Relaxed crystal structures

ZrSeBr (Pmmn), relaxed in rev-vdW-DF2:
{"group": "Pmmn", "origin": 2, "cell": {"a": 3.719, "b": 5.283, "c": 7.764}, "sites": [["Zr", "2a", 0.25, 0.25, 0.1055], ["Se", "2b", 0.25, 0.75, 0.1505], ["Br", "2b", 0.25, 0.75, 0.6359]]}

TiOF (P4/mmm), relaxed in rev-vdW-DF2:
{"group": "P4/mmm", "cell": {"a": 2.862, "c": 3.938}, "sites": [["Ti", "1a", 0, 0, 0], ["O", "1c", 0.5, 0.5, 0], ["F", "1b", 0, 0, 0.5]]}

TiOF (Pmn21), relaxed in rev-vdW-DF2:
{"group": "Pmn2_1", "cell": {"a": 2.99, "b": 4.84, "c": 4.79}, "sites": [["Ti", "2a", 0, 0.2872, 0], ["O", "2a", 0, 0.5579, 0.2892], ["F", "2a", 0, 0.9508, 0.7004]]}

HfSeI (P42/mmc), relaxed in rev-vdW-DF2:
{"group": "P4_2/mmc", "cell": {"a": 7.874, "c": 5.242}, "sites": [["Hf", "4j", 0.2123, 0, 0], ["Se", "4l", 0.2672, 0, 0.5], ["I", "4k", 0.2434, 0.5, 0.5]]}

HfSeI (Pmmn), relaxed in rev-vdW-DF2:
{"group": "Pmmn", "origin": 2, "cell": {"a": 3.821, "b": 5.237, "c": 8.347}, "sites": [["Hf", "2a", 0.25, 0.25, 0.0922], ["Se", "2b", 0.25, 0.75, 0.1358], ["I", "2b", 0.25, 0.75, 0.6429]]}
